Relaxed crystal structures

LaTeI (P21/c), relaxed in r2SCAN+D4:
{"group": "P2_1/c", "cell": {"a": 7.686, "b": 7.959, "c": 7.902, "beta": 100.07}, "sites": [["La", "4e", 0.3144, 0.048, 0.2046], ["I", "4e", 0.0774, 0.3656, 0.3092], ["Te", "4e", 0.4259, 0.7628, 0.4904]]}

LaTeI (P21/c), relaxed in r2SCAN+rVV10:
{"group": "P2_1/c", "cell": {"a": 7.605, "b": 7.964, "c": 7.852, "beta": 99.53}, "sites": [["La", "4e", 0.3144, 0.0488, 0.2045], ["I", "4e", 0.0814, 0.3729, 0.3026], ["Te", "4e", 0.4228, 0.7645, 0.4916]]}

AcTeI (P21/c), relaxed in r2SCAN+D4:
{"group": "P2_1/c", "cell": {"a": 7.87, "b": 8.183, "c": 8.111, "beta": 99.92}, "sites": [["Ac", "4e", 0.3132, 0.0471, 0.2053], ["I", "4e", 0.0799, 0.3707, 0.3056], ["Te", "4e", 0.4265, 0.7626, 0.4904]]}

La2SbI2 (P-3m1), relaxed in r2SCAN+D4:
{"group": "P-3m1", "cell": {"a": 4.563, "c": 11.081}, "sites": [["Sb", "1a", 0, 0, 0], ["La", "2d", "1/3", "2/3", 0.1622], ["I", "2d", "1/3", "2/3", 0.6563]]}

LaTeI (Pnma), relaxed in r2SCAN+D4:
{"group": "Pnma", "cell": {"a": 11.604, "b": 4.894, "c": 8.237}, "sites": [["La", "4c", 0.1663, 0.25, 0.1187], ["Te", "4c", 0.383, 0.25, 0.3744], ["I", "4c", 0.393, 0.25, 0.8792]]}

Ac2SbI3 (Pc), relaxed in r2SCAN+D4:
{"group": "Pc", "cell": {"a": 7.825, "b": 8.293, "c": 8.166, "beta": 99.14}, "sites": [["Ac", "2a", 0.308, 0.7731, 0.205], ["Ac", "2a", 0.6871, 0.6758, 0.7985], ["Sb", "2a", 0.4285, 0.5199, 0.4952], ["I", "2a", 0.5839, 0.989, 0.5096], ["I", "2a", 0.0822, 0.1185, 0.3122], ["I", "2a", 0.9126, 0.3607, 0.7108]]}

LaTeI (R-3m), relaxed in r2SCAN+D4:
{"group": "R-3m", "cell": {"a": 5.188, "c": 32.233}, "sites": [["La", "6c", 0, 0, 0.267], ["Te", "6c", 0, 0, 0.3687], ["I", "6c", 0, 0, 0.1206]]}
